Relaxed point defects in Sr3GeN3 (R-3)

Each is one defect in a periodic cell, named by the atoms that it adds and removes. Nearby atoms may have rearranged, and its site needn't be the most stable one. Unless it was free, the lattice is the bulk crystal's, which may come from another functional.

One Sr vacancy (Ge8N24Sr23, charge -2), loosely relaxed in r2SCAN:
55
Lattice="0 0 9.8018 -9.6764 -5.5867 3.2673 9.6764 -5.5867 3.2673" pbc="T T T"
N 1.208 -1.375 1.871
Sr -3.214 -4.727 3.341
Sr 6.486 -4.729 3.275
Sr 2.428 -3.177 3.274
Sr -0.886 -2.415 3.317
Ge 0.013 -5.573 4.535
N -3.148 -2.418 4.497
N 4.295 -4.492 4.599
N -5.444 -4.541 4.651
N -1.768 -6.073 4.983
N 0.715 -3.868 5.014
N 1.232 -6.973 5.17
N 7.898 -5.922 5.167
Sr 2.471 -5.131 6.448
Sr -0.858 -7.9 6.454
Sr 5.688 -6.017 6.53
Sr -7.158 -5.162 6.489
Sr 2.364 -8.81 6.596
Sr -3.717 -5.716 6.621
Sr 1.411 -1.991 6.607
Ge 0.012 -11.151 7.845
N -5.972 -6.958 7.847
Ge 4.819 -2.796 7.762
N -2.995 -7.976 7.89
N 3.584 -7 7.943
N -0.55 -1.696 8.102
N 6.008 -4.209 8.354
N 3.016 -3.14 8.382
N 0.614 -9.435 8.474
Ge 4.826 -8.381 8.499
Ge -4.796 -8.329 8.461
N -3.773 -4.151 8.636
Sr -1.604 -9.242 9.745
Sr 4.012 -5.149 9.723
Sr 1.594 -7.501 9.849
Sr -5.772 -5.199 9.754
Sr -2.363 -2.418 9.756
Sr 7.273 -6.386 9.861
Sr -2.485 -6 9.887
Sr 0.831 -3.268 9.858
Ge 4.809 -8.38 11.138
N -0.611 -7.329 11.171
N -7.896 -5.201 11.196
N 1.811 -5.247 11.151
N -1.194 -4.225 11.22
N 2.988 -8.692 11.693
N -4.266 -6.667 11.688
N 5.422 -6.636 11.694
Ge 0.018 -5.612 11.816
Sr -2.414 -8.032 13.007
Sr -6.45 -6.469 13.004
Sr 3.214 -6.419 13.007
Sr 0.833 -8.8 13.115
N -1.227 -9.812 14.434
Ge -0.003 -11.127 15.107

One Sr vacancy (Ge8N24Sr23, charge -1, atomic moments summing to 0.7 μB), loosely relaxed in r2SCAN:
55
Lattice="0 0 9.8018 -9.6764 -5.5867 3.2673 9.6764 -5.5867 3.2673" pbc="T T T"
N 1.202 -1.37 1.87
Sr -3.229 -4.72 3.326
Sr 6.482 -4.736 3.265
Sr 2.445 -3.172 3.261
Sr -0.892 -2.392 3.317
N -3.147 -2.422 4.5
Ge 0.006 -5.564 4.649
N -5.448 -4.531 4.644
N 4.306 -4.482 4.601
N -1.762 -6.084 4.947
N 0.707 -3.862 4.978
N 1.23 -6.955 5.147
N 7.899 -5.909 5.168
Sr -0.861 -7.957 6.46
Sr 5.702 -6.022 6.531
Sr -7.159 -5.167 6.479
Sr 2.521 -5.103 6.453
Sr 2.373 -8.813 6.594
Sr -3.727 -5.715 6.614
Sr 1.423 -1.984 6.612
Ge 0.011 -11.144 7.842
N -5.953 -6.948 7.834
Ge 4.814 -2.798 7.759
N -2.984 -7.964 7.9
N 3.578 -6.988 7.938
N -0.545 -1.712 8.105
N 5.991 -4.211 8.348
N 3.009 -3.154 8.382
N 0.605 -9.417 8.469
Ge 4.823 -8.375 8.498
Ge -4.791 -8.319 8.458
N -3.771 -4.158 8.634
Sr 4.032 -5.154 9.734
Sr -1.613 -9.252 9.759
Sr 1.628 -7.515 9.845
Sr -5.78 -5.195 9.753
Sr 0.831 -3.225 9.849
Sr -2.368 -2.421 9.753
Sr 7.273 -6.403 9.867
Sr -2.527 -6.017 9.879
Ge 4.809 -8.385 11.136
N -0.602 -7.325 11.21
N -7.903 -5.214 11.189
N 1.8 -5.231 11.201
N -1.201 -4.226 11.247
N 2.989 -8.694 11.691
N -4.273 -6.673 11.688
N 5.425 -6.647 11.701
Ge 0.006 -5.602 11.734
Sr -2.431 -8.048 13.017
Sr -6.445 -6.459 13.008
Sr 3.223 -6.429 13.02
Sr 0.833 -8.813 13.109
N -1.229 -9.825 14.43
Ge -0.006 -11.137 15.108

One Ge vacancy (Ge7N24Sr24, charge +2), loosely relaxed in r2SCAN:
55
Lattice="0 0 9.8018 -9.6764 -5.5867 3.2673 9.6764 -5.5867 3.2673" pbc="T T T"
N 1.581 -1.608 1.807
Sr -0.744 -2.114 2.987
Sr 6.455 -4.784 3.331
Sr -3.11 -4.665 3.253
Sr 2.348 -3.293 3.352
Ge -0.027 -5.558 4.602
N -5.426 -4.509 4.675
N 4.204 -4.529 4.758
N -3.054 -2.427 4.785
N 1.192 -6.95 5.068
N 7.456 -6.144 5.085
N -1.83 -5.927 5.109
N 0.571 -3.875 5.234
Ge 4.838 -2.805 5.177
Sr -7.462 -5.158 6.261
Sr -0.858 -7.935 6.508
Sr -4.099 -6.02 6.533
Sr -1.626 -3.673 6.504
Sr 1.635 -1.978 6.536
Sr 2.253 -8.806 6.577
Sr 5.608 -5.921 6.595
Sr 2.394 -5.191 6.575
N -3.063 -8.028 7.933
N -0.585 -1.719 7.96
N -6.05 -7.006 8.053
N 3.637 -6.991 8.057
Ge -4.845 -2.816 8.104
Ge 4.832 -8.376 8.268
N -3.642 -4.192 8.35
N 3.073 -3.164 8.32
Ge -0.001 -0.003 8.286
N 0.63 -8.989 8.354
N 6.035 -4.15 8.479
Sr -1.458 -9.458 9.508
Sr -2.386 -6.124 9.811
Sr 7.158 -6.043 9.79
Sr -5.702 -5.22 9.796
Sr 3.979 -5.098 9.847
Sr -2.306 -2.345 9.806
Sr 1.66 -7.441 9.886
Sr 0.92 -3.213 9.86
Ge -4.8 -8.367 11.192
N -7.896 -5.236 11.224
N -1.172 -4.208 11.183
N -0.574 -7.316 11.304
N 1.819 -5.231 11.292
N 5.399 -6.661 11.578
N -4.206 -6.627 11.636
N 3.06 -8.749 11.726
Ge 0.012 -5.57 11.77
Sr -2.339 -7.939 13.036
Sr 0.861 -8.766 13.069
Sr -6.465 -6.458 13.052
Sr 3.212 -6.429 13.117
N -1.201 -9.815 14.494

One Ge vacancy (Ge7N24Sr24, charge +4), relaxed in r2SCAN:
55
Lattice="0 0 9.8018 -9.6764 -5.5867 3.2673 9.6764 -5.5867 3.2673" pbc="T T T"
N 1.594 -1.623 1.795
Sr -0.728 -2.103 2.987
Sr -3.119 -4.627 3.244
Sr 6.482 -4.834 3.313
Sr 2.313 -3.326 3.325
N -5.437 -4.492 4.682
Ge -0.039 -5.567 4.835
N 4.216 -4.534 4.78
N -3.066 -2.419 4.792
N 1.193 -6.922 5.039
Ge 4.823 -2.808 5.002
N 7.47 -6.159 5.077
N -1.834 -5.921 5.086
N 0.546 -3.862 5.193
Sr -7.484 -5.171 6.26
Sr -0.89 -8 6.54
Sr -4.109 -5.968 6.511
Sr -1.669 -3.605 6.532
Sr 1.632 -1.954 6.525
Sr 2.242 -8.785 6.577
Sr 5.631 -5.934 6.599
Sr 2.465 -5.159 6.6
N -3.075 -8.042 7.948
N -6.061 -7.026 8.048
N 3.631 -6.974 8.049
N -0.58 -1.716 7.96
Ge -4.833 -2.829 8.107
N 0.599 -8.982 8.34
Ge 4.822 -8.361 8.276
N 3.079 -3.155 8.305
N -3.63 -4.207 8.354
N 6.052 -4.126 8.463
Sr -1.467 -9.487 9.521
Sr -2.452 -6.155 9.779
Sr 7.164 -6.022 9.793
Sr -5.713 -5.226 9.795
Sr 0.942 -3.147 9.839
Sr -2.297 -2.357 9.813
Sr 1.716 -7.506 9.861
Sr 3.974 -5.146 9.867
N -7.897 -5.23 11.22
N -1.171 -4.224 11.22
N -0.564 -7.316 11.324
N 1.821 -5.255 11.313
Ge -4.808 -8.355 11.372
Ge 0.024 -5.589 11.542
N 5.404 -6.671 11.576
N -4.217 -6.623 11.616
N 3.074 -8.758 11.732
Sr 0.873 -8.778 13.061
Sr -2.293 -7.919 13.068
Sr 3.234 -6.454 13.134
Sr -6.488 -6.398 13.072
N -1.199 -9.812 14.494
Ge 0.002 -11.171 14.829

One Ge vacancy (Ge7N24Sr24, charge -2), loosely relaxed in r2SCAN:
55
Lattice="0 0 9.8018 -9.6764 -5.5867 3.2673 9.6764 -5.5867 3.2673" pbc="T T T"
N 1.576 -1.654 1.795
Sr -0.775 -2.133 2.944
Sr 6.418 -4.762 3.337
Sr -3.196 -4.624 3.309
Sr 2.377 -3.299 3.384
Ge -0.023 -5.53 4.545
N -5.433 -4.515 4.613
N 4.227 -4.54 4.722
N -3.044 -2.424 4.765
N 1.194 -6.937 5.074
N 7.461 -6.128 5.069
N -1.825 -5.889 5.151
N 0.583 -3.852 5.271
Ge 4.855 -2.812 5.287
Sr -7.438 -5.196 6.213
Sr -0.848 -7.901 6.5
Sr 2.429 -5.206 6.531
Sr -1.627 -3.669 6.484
Sr 2.339 -8.76 6.602
Sr -4.075 -6.039 6.573
Sr 5.63 -5.998 6.646
Sr 1.656 -1.965 6.556
Ge -4.872 -2.834 7.815
N -3.058 -8.035 7.872
N -6.057 -7.002 8.025
N 3.634 -6.98 7.994
N -0.589 -1.719 7.971
N 0.637 -8.983 8.337
N 3.069 -3.148 8.342
N -3.664 -4.217 8.416
N 6.043 -4.161 8.532
Ge 4.809 -8.391 8.557
Sr -1.469 -9.428 9.479
Sr -2.41 -6.088 9.843
Sr 7.141 -6.04 9.819
Sr -5.685 -5.154 9.754
Sr 3.953 -5.082 9.802
Sr -2.408 -2.363 9.766
Sr 1.666 -7.468 9.921
Sr 0.919 -3.24 9.865
Ge -4.781 -8.378 11.079
N -1.193 -4.214 11.148
N -7.9 -5.233 11.24
N -0.589 -7.332 11.291
N 1.814 -5.249 11.254
N 5.406 -6.661 11.609
Ge 9.672 -5.587 11.589
N -4.193 -6.637 11.687
N 3.048 -8.738 11.804
Ge 0.004 -5.564 11.822
Sr -2.373 -7.928 13.022
Sr -6.428 -6.488 13.029
Sr 0.869 -8.755 13.087
Sr 3.292 -6.468 13.07
N -1.195 -9.802 14.506

One Ge vacancy (Ge7N24Sr24, charge +5, atomic moments summing to 0.7 μB), relaxed in r2SCAN:
55
Lattice="0 0 9.8018 -9.6764 -5.5867 3.2673 9.6764 -5.5867 3.2673" pbc="T T T"
N 1.509 -1.644 1.813
Sr -0.713 -2.209 3.073
Sr -3.135 -4.681 3.245
Sr 6.476 -4.776 3.273
Sr 2.354 -3.324 3.303
N -5.447 -4.492 4.693
N -3.055 -2.424 4.746
Ge -0.037 -5.568 4.821
N 4.263 -4.554 4.775
N 1.193 -6.922 5.034
Ge 4.837 -2.811 5.018
N 7.549 -6.082 5.138
N -1.83 -5.922 5.081
N 0.548 -3.852 5.144
Sr -7.526 -5.183 6.254
Sr -4.107 -5.956 6.521
Sr -1.667 -3.617 6.516
Sr 1.627 -1.965 6.524
Sr 2.241 -8.788 6.563
Sr -0.887 -7.979 6.558
Sr 5.677 -5.933 6.599
Sr 2.48 -5.158 6.579
N -3.065 -8.032 7.96
N 3.658 -6.96 8.008
N -0.592 -1.724 7.974
N -6.059 -7.042 8.055
Ge -4.834 -2.818 8.118
Ge 4.829 -8.364 8.243
N 0.599 -8.996 8.345
N 3.074 -3.163 8.308
Ge -0.002 -0.003 8.289
N -3.617 -4.182 8.367
N 6.047 -4.141 8.444
Sr -1.448 -9.372 9.619
Sr 1.729 -7.498 9.841
Sr -2.479 -6.126 9.777
Sr 7.166 -6.023 9.798
Sr -5.736 -5.224 9.797
Sr 0.937 -3.176 9.825
Sr -2.288 -2.37 9.797
Sr 3.967 -5.156 9.855
N -7.904 -5.234 11.222
N -1.184 -4.223 11.226
N -0.574 -7.316 11.315
N 1.811 -5.254 11.303
Ge -4.816 -8.362 11.368
Ge 0.016 -5.591 11.539
N 5.413 -6.661 11.603
N -4.235 -6.63 11.62
N 3.073 -8.752 11.719
Sr 0.871 -8.779 13.058
Sr -2.299 -7.935 13.073
Sr -6.514 -6.409 13.086
Sr 3.212 -6.444 13.121
N -1.209 -9.816 14.512

One Ge vacancy (Ge7N24Sr24, charge -3, atomic moments summing to 0.2 μB), relaxed in r2SCAN:
55
Lattice="0 0 9.8018 -9.6764 -5.5867 3.2673 9.6764 -5.5867 3.2673" pbc="T T T"
N 1.59 -1.666 1.772
Sr -0.777 -2.065 2.978
Sr 6.417 -4.765 3.322
Sr -3.193 -4.61 3.302
Sr 2.364 -3.3 3.383
Ge -0.026 -5.541 4.544
N -5.442 -4.512 4.615
N 4.22 -4.545 4.722
N -3.057 -2.426 4.757
N 7.442 -6.135 5.041
N 1.194 -6.943 5.061
N -1.836 -5.887 5.149
N 0.575 -3.868 5.278
Ge 4.861 -2.818 5.288
Sr -7.498 -5.232 6.245
Sr -0.845 -7.906 6.504
Sr 2.418 -5.184 6.54
Sr -1.634 -3.657 6.481
Sr 1.587 -1.916 6.509
Sr 2.337 -8.76 6.587
Sr -4.089 -6.043 6.569
Sr 5.634 -5.986 6.644
Ge -4.864 -2.833 7.813
N -3.053 -8.044 7.873
N -6.052 -7.017 8.024
N 3.63 -6.969 7.991
N -0.586 -1.718 8.02
N 0.642 -8.963 8.308
N 3.06 -3.142 8.329
N -3.659 -4.228 8.412
N 6.033 -4.146 8.541
Ge 4.801 -8.389 8.554
Sr -1.402 -9.464 9.513
Sr -2.397 -6.105 9.836
Sr 7.217 -6.002 9.771
Sr -5.689 -5.168 9.75
Sr 3.973 -5.084 9.805
Sr -2.405 -2.361 9.774
Sr 1.672 -7.477 9.918
Sr 0.918 -3.236 9.853
Ge -4.792 -8.375 11.077
N -1.189 -4.209 11.145
N -0.578 -7.319 11.294
N -7.902 -5.229 11.29
N 1.823 -5.249 11.252
N 5.418 -6.661 11.591
N -4.189 -6.633 11.68
Ge 9.671 -5.585 11.654
N 3.065 -8.735 11.815
Ge 0.008 -5.555 11.823
Sr 0.865 -8.838 13.042
Sr -2.358 -7.928 13.017
Sr -6.433 -6.485 13.037
Sr 3.283 -6.484 13.072
N -1.199 -9.807 14.552

One N vacancy (Ge8N23Sr24, charge +3), loosely relaxed in r2SCAN:
55
Lattice="0 0 9.8018 -9.6764 -5.5867 3.2673 9.6764 -5.5867 3.2673" pbc="T T T"
Ge -0.017 -0.014 1.42
N 1.182 -1.354 1.867
Sr -3.274 -4.717 3.322
Sr 6.419 -4.7 3.295
Sr 2.383 -3.267 3.319
Sr -0.883 -2.421 3.252
Ge -0.002 -5.584 4.539
N -5.511 -4.517 4.659
N 4.241 -4.526 4.66
N -3.069 -2.457 4.669
N -1.796 -5.932 5.145
N 7.89 -5.947 5.121
N 0.576 -3.841 5.132
N 1.187 -6.968 5.162
Ge 4.834 -2.798 5.25
Sr 2.465 -8.775 6.444
Sr -0.901 -7.866 6.446
Sr 2.441 -5.158 6.505
Sr -1.616 -3.684 6.495
Sr 5.646 -6.074 6.583
Sr -3.965 -6.044 6.574
Sr -7.103 -5.196 6.571
Sr 1.659 -1.962 6.57
N -3.043 -8.035 7.902
N -6.048 -6.996 7.91
N 3.604 -7.009 7.916
N -0.565 -1.703 8.035
N -3.644 -4.176 8.402
N 6.056 -4.171 8.389
N 3.044 -3.131 8.422
Ge 4.802 -8.388 8.542
Sr -1.819 -9.22 9.815
Sr 7.148 -6.054 9.836
Sr -2.452 -5.986 9.828
Sr -5.66 -5.142 9.766
Sr 4.001 -5.085 9.752
Sr 0.854 -3.266 9.843
Sr -2.412 -2.383 9.778
Sr 1.724 -7.396 9.914
Ge -4.846 -8.361 11.065
Ge 4.833 -8.381 11.08
N -0.555 -7.374 11.104
N 1.806 -5.266 11.197
N -7.877 -5.197 11.217
N -1.19 -4.229 11.196
N 3.033 -8.743 11.694
N 5.433 -6.653 11.681
N -4.239 -6.648 11.688
Ge -0.002 -5.619 11.773
Sr -2.389 -7.919 13.004
Sr -6.436 -6.483 13.041
Sr 3.276 -6.453 13.038
Sr 0.859 -8.735 13.059
N -1.214 -9.776 14.481
Ge 0.009 -11.127 14.841

One N vacancy (Ge8N23Sr24, charge +2, atomic moments summing to 0.5 μB), loosely relaxed in r2SCAN:
55
Lattice="0 0 9.8018 -9.6764 -5.5867 3.2673 9.6764 -5.5867 3.2673" pbc="T T T"
Ge -0.022 -0.032 1.316
N 1.199 -1.357 1.883
Sr -0.873 -2.386 3.23
Sr -3.265 -4.715 3.328
Sr 6.434 -4.71 3.307
Sr 2.374 -3.251 3.318
Ge -0.003 -5.585 4.537
N 4.24 -4.524 4.649
N -5.507 -4.515 4.662
N -3.068 -2.453 4.657
N -1.799 -5.942 5.147
N 0.581 -3.849 5.138
N 1.186 -6.971 5.163
N 7.881 -5.92 5.161
Ge 4.832 -2.798 5.254
Sr -0.905 -7.893 6.436
Sr 2.44 -8.78 6.467
Sr 2.451 -5.157 6.493
Sr -1.612 -3.672 6.488
Sr 5.647 -6.069 6.571
Sr -3.971 -6.037 6.579
Sr -7.142 -5.209 6.56
Sr 1.633 -1.932 6.588
N -3.045 -8.036 7.903
N -6.045 -6.999 7.904
N 3.602 -7.011 7.921
N -0.58 -1.713 7.977
N -3.638 -4.169 8.411
N 6.05 -4.172 8.377
N 3.045 -3.14 8.423
Ge 4.811 -8.385 8.544
Sr -1.766 -9.232 9.798
Sr -2.452 -6.001 9.826
Sr -5.683 -5.147 9.764
Sr 4.007 -5.096 9.754
Sr -2.389 -2.367 9.766
Sr 1.712 -7.404 9.927
Sr 7.182 -6.032 9.862
Sr 0.859 -3.25 9.854
Ge -4.845 -8.358 11.063
Ge 4.836 -8.378 11.08
N -0.566 -7.358 11.113
N 1.809 -5.251 11.194
N -7.882 -5.216 11.188
N -1.192 -4.228 11.193
N 3.038 -8.734 11.696
N -4.238 -6.641 11.687
N 5.428 -6.65 11.689
Ge 0.003 -5.614 11.782
Sr -2.382 -7.934 13.005
Sr -6.445 -6.471 13.024
Sr 3.255 -6.46 13.042
Sr 0.861 -8.785 13.085
N -1.208 -9.781 14.453
Ge 0.006 -11.138 14.974

One interstitial Sr atom (Ge8N24Sr25, charge +2), loosely relaxed in r2SCAN:
57
Lattice="0 0 9.8018 -9.6764 -5.5867 3.2673 9.6764 -5.5867 3.2673" pbc="T T T"
N 1.137 -1.327 2.091
Sr -0.943 -2.707 3.113
Sr -3.274 -4.786 3.293
Sr 6.437 -4.738 3.344
Sr 2.389 -3.197 3.308
Ge 0.011 -5.569 4.526
N -5.397 -4.499 4.52
N 4.242 -4.513 4.631
N -3.009 -2.465 4.627
N -1.772 -5.924 5.14
N 0.607 -3.825 5.121
N 1.199 -6.949 5.161
Ge -4.813 -2.785 5.213
Ge 4.808 -2.776 5.213
N 7.959 -5.898 5.39
Sr -6.869 -5.052 6.378
Sr -0.862 -7.91 6.458
Sr 2.483 -5.17 6.474
Sr -1.575 -3.658 6.47
Sr 2.355 -8.791 6.611
Sr 5.704 -6.061 6.581
Sr -3.902 -6.03 6.555
Sr 1.677 -1.996 6.644
Sr 9.665 -5.581 7.367
Ge -0.003 -11.165 7.809
N -3.094 -8.016 7.778
Ge 4.844 -2.802 7.792
N -6.051 -6.958 7.903
N 3.644 -7.008 7.903
N -0.601 -1.724 7.899
N -3.657 -4.155 8.403
N 6.053 -4.194 8.389
N 3.062 -3.149 8.436
Ge -0.008 -0.007 8.472
N 0.58 -9.514 8.632
Sr -1.881 -8.996 9.644
Sr 3.953 -5.151 9.74
Sr -5.727 -5.119 9.745
Sr -2.397 -2.379 9.721
Sr 1.571 -7.502 9.846
Sr -2.508 -5.947 9.823
Sr 7.109 -6.042 9.892
Sr 0.879 -3.232 9.863
Ge 4.822 -8.369 11.06
N -1.197 -4.254 11.053
N -0.629 -7.347 11.165
N -7.902 -5.237 11.166
N 1.776 -5.244 11.159
N 3.016 -8.726 11.659
N -4.245 -6.666 11.669
N 5.421 -6.652 11.699
Ge -0.009 -5.621 11.747
Sr -2.382 -7.982 13.009
Sr -6.428 -6.467 12.978
Sr 3.235 -6.428 12.999
Sr 0.883 -8.724 13.164
N -1.197 -9.804 14.438

One interstitial Ge atom (Ge9N24Sr24, charge +2), loosely relaxed in r2SCAN:
57
Lattice="0 0 9.8018 -9.6764 -5.5867 3.2673 9.6764 -5.5867 3.2673" pbc="T T T"
N 1.065 -1.246 2.16
Sr -3.303 -4.767 3.312
Sr 6.421 -4.719 3.299
Sr -0.946 -2.705 3.274
Sr 2.393 -3.214 3.352
Ge 9.672 -5.585 4.352
Ge 0.014 -5.601 4.54
N -5.443 -4.516 4.56
N -3.055 -2.484 4.649
N 4.263 -4.533 4.652
N 1.198 -6.991 5.13
N -1.784 -5.939 5.15
N 0.602 -3.874 5.158
Ge -4.843 -2.802 5.24
Ge 4.842 -2.796 5.242
N 8.063 -5.873 5.444
Sr -0.856 -7.899 6.464
Sr 2.463 -5.163 6.496
Sr -6.856 -5.043 6.544
Sr -1.597 -3.679 6.518
Sr 1.579 -1.891 6.511
Sr 2.372 -8.784 6.577
Sr -3.902 -6.064 6.581
Sr 5.694 -6.058 6.621
N -3.051 -8.051 7.823
Ge 4.809 -2.795 7.81
N -6.005 -6.993 7.919
N 3.622 -7.013 7.924
N -0.598 -1.746 7.943
N -3.64 -4.155 8.41
N 6.009 -4.171 8.425
N 3.016 -3.128 8.408
Ge -0.005 -0.006 8.398
N 0.551 -9.618 8.685
Sr -2.41 -2.376 9.731
Sr -1.886 -8.998 9.812
Sr 7.239 -6.005 9.775
Sr -2.477 -5.929 9.844
Sr -5.698 -5.128 9.782
Sr 3.976 -5.141 9.764
Sr 0.867 -3.251 9.836
Sr 1.58 -7.492 9.883
Ge -0.001 -11.162 9.971
Ge 4.843 -8.351 11.075
N -1.191 -4.202 11.098
N -0.624 -7.288 11.183
N -7.877 -5.229 11.216
N 1.788 -5.22 11.178
N 3.054 -8.703 11.696
N -4.259 -6.652 11.675
N 5.452 -6.632 11.671
Ge -0.005 -5.58 11.776
Sr 0.844 -8.863 13.038
Sr -2.388 -7.956 13.049
Sr -6.417 -6.477 12.995
Sr 3.23 -6.454 13.031
N -1.213 -9.79 14.486

One interstitial Ge atom (Ge9N24Sr24, charge +4), loosely relaxed in r2SCAN:
57
Lattice="0 0 9.8018 -9.6764 -5.5867 3.2673 9.6764 -5.5867 3.2673" pbc="T T T"
N 1.083 -1.253 2.139
Sr -3.327 -4.75 3.291
Sr 6.535 -4.8 3.293
Sr 2.296 -3.249 3.308
Sr -0.981 -2.701 3.261
Ge 0.01 -0.014 3.431
Ge 0.014 -5.602 4.544
N -5.452 -4.533 4.57
N -3.069 -2.503 4.641
N 4.296 -4.532 4.72
N 1.197 -6.981 5.139
N -1.796 -5.946 5.13
N 0.604 -3.874 5.14
Ge -4.849 -2.805 5.242
N 8.067 -5.873 5.421
Sr -0.834 -7.883 6.461
Sr -3.887 -5.958 6.539
Sr 2.438 -5.15 6.531
Sr -1.565 -3.653 6.507
Sr 1.55 -1.873 6.492
Sr 2.374 -8.767 6.572
Sr 5.687 -6.092 6.594
Sr -6.859 -5.025 6.565
Ge 0.007 -11.164 7.614
N -3.049 -8.003 7.873
N 3.62 -7.018 7.921
N -0.61 -1.731 7.946
N -6.024 -7.007 7.983
Ge 4.788 -2.799 8.102
Ge -4.829 -8.377 8.211
N -3.637 -4.156 8.403
N 6.004 -4.162 8.35
N 3.005 -3.148 8.377
N 0.563 -9.631 8.703
Sr -2.413 -2.402 9.74
Sr -1.858 -9.009 9.825
Sr 7.264 -6.023 9.766
Sr -2.459 -5.936 9.813
Sr 3.963 -5.25 9.808
Sr -5.691 -5.094 9.81
Sr 0.846 -3.272 9.831
Sr 1.56 -7.503 9.892
Ge 4.852 -8.346 11.079
N -1.184 -4.214 11.092
N -0.624 -7.29 11.188
N -7.882 -5.233 11.209
N 1.802 -5.209 11.207
N -4.291 -6.658 11.616
N 3.066 -8.686 11.698
N 5.468 -6.619 11.674
Ge 9.668 -5.583 11.665
Ge -0.006 -5.583 11.772
Sr 0.878 -8.866 13.048
Sr 3.243 -6.478 13.045
Sr -6.533 -6.41 13.047
Sr -2.299 -7.911 13.081
N -1.229 -9.782 14.482

One interstitial Ge atom (Ge9N24Sr24, charge -2, atomic moments summing to 1.1 μB), loosely relaxed in r2SCAN:
57
Lattice="0 0 9.8018 -9.6764 -5.5867 3.2673 9.6764 -5.5867 3.2673" pbc="T T T"
N 1.208 -1.4 1.783
Sr -0.904 -2.293 3.181
Sr -3.24 -4.724 3.281
Sr 6.443 -4.699 3.276
Sr 2.32 -3.197 3.321
Ge 0.004 -5.588 4.528
Ge 9.67 -5.582 4.47
N -5.443 -4.543 4.612
N 4.241 -4.531 4.635
N -3.104 -2.489 4.576
N 7.841 -5.938 5.025
N 1.204 -6.959 5.149
N -1.801 -5.915 5.129
N 0.607 -3.884 5.159
Ge -4.864 -2.814 5.228
Sr -1.601 -3.582 6.415
Sr 2.378 -8.81 6.549
Sr -0.856 -7.926 6.475
Sr -7.246 -5.195 6.455
Sr 2.477 -5.152 6.477
Sr -3.969 -6.017 6.554
Sr 5.76 -6.006 6.608
Sr 1.55 -1.89 6.575
Ge 4.819 -2.782 7.797
N -3.034 -8.026 7.884
N -6.001 -7.022 7.855
N 3.626 -6.993 7.911
N -0.598 -1.762 8
Ge 9.675 -5.586 8.15
N 0.593 -9.409 8.294
N -3.632 -4.177 8.384
N 5.995 -4.148 8.439
N 3.029 -3.145 8.41
Ge -4.824 -8.387 8.497
Ge 0.001 -0.002 8.557
Sr -1.555 -9.282 9.719
Sr -5.766 -5.166 9.687
Sr 3.964 -5.153 9.741
Sr -2.383 -2.36 9.744
Sr -2.482 -6.019 9.817
Sr 7.24 -5.975 9.841
Sr 0.851 -3.245 9.82
Sr 1.595 -7.59 9.882
Ge 4.858 -8.357 11.067
N -0.614 -7.286 11.135
N -1.21 -4.211 11.146
N 1.795 -5.256 11.165
N -7.847 -5.234 11.27
N 3.098 -8.682 11.72
N -4.246 -6.639 11.66
N 5.436 -6.628 11.683
Ge -0.01 -5.582 11.766
Sr -2.327 -7.974 12.975
Sr -6.447 -6.472 13.018
Sr 3.233 -6.446 13.014
Sr 0.899 -8.879 13.115
N -1.213 -9.77 14.512

One interstitial Ge atom (Ge9N24Sr24, charge -4), loosely relaxed in r2SCAN:
57
Lattice="0 0 9.8018 -9.6764 -5.5867 3.2673 9.6764 -5.5867 3.2673" pbc="T T T"
N 1.22 -1.404 1.756
Sr -0.867 -2.259 3.229
Sr -3.225 -4.717 3.274
Sr 6.409 -4.674 3.275
Sr 2.346 -3.162 3.348
Ge 0.011 -5.603 4.537
N -5.424 -4.529 4.612
N -3.088 -2.484 4.607
N 4.232 -4.538 4.689
N 1.208 -6.989 5.137
N -1.806 -5.92 5.116
N 7.846 -5.916 5.051
N 0.618 -3.913 5.174
Ge -4.854 -2.808 5.249
Sr -0.87 -7.9 6.525
Sr -3.98 -6.07 6.523
Sr -7.26 -5.201 6.48
Sr 2.444 -5.171 6.52
Sr -1.572 -3.605 6.454
Sr 2.395 -8.8 6.556
Sr 5.773 -5.992 6.632
Sr 1.508 -1.904 6.576
Ge 0.002 -11.159 7.754
Ge 4.818 -2.784 7.802
N -3.032 -8.028 7.922
N -5.978 -7.005 7.89
N 3.636 -6.982 7.948
N -0.614 -1.785 8.074
Ge -9.667 -5.587 8.17
N 0.608 -9.385 8.258
N -3.639 -4.189 8.384
N 5.975 -4.158 8.442
N 3.028 -3.141 8.411
Ge -4.823 -8.382 8.529
Ge -0.004 -0.013 8.58
Sr -5.772 -5.175 9.709
Sr -1.511 -9.267 9.759
Sr -2.442 -5.997 9.806
Sr 7.26 -5.965 9.845
Sr 3.98 -5.1 9.807
Sr 0.864 -3.27 9.808
Sr -2.398 -2.375 9.78
Sr 1.57 -7.568 9.879
Ge 4.852 -8.361 11.085
N -0.622 -7.256 11.16
N 1.804 -5.251 11.215
N -1.211 -4.184 11.197
N -7.85 -5.252 11.28
N -4.226 -6.632 11.643
N 3.087 -8.688 11.728
N 5.425 -6.64 11.72
Ge -0.012 -5.567 11.797
Sr -2.346 -8.009 12.989
Sr 0.864 -8.911 13.101
Sr -6.408 -6.49 13.053
Sr 3.223 -6.452 13.059
N -1.219 -9.767 14.575
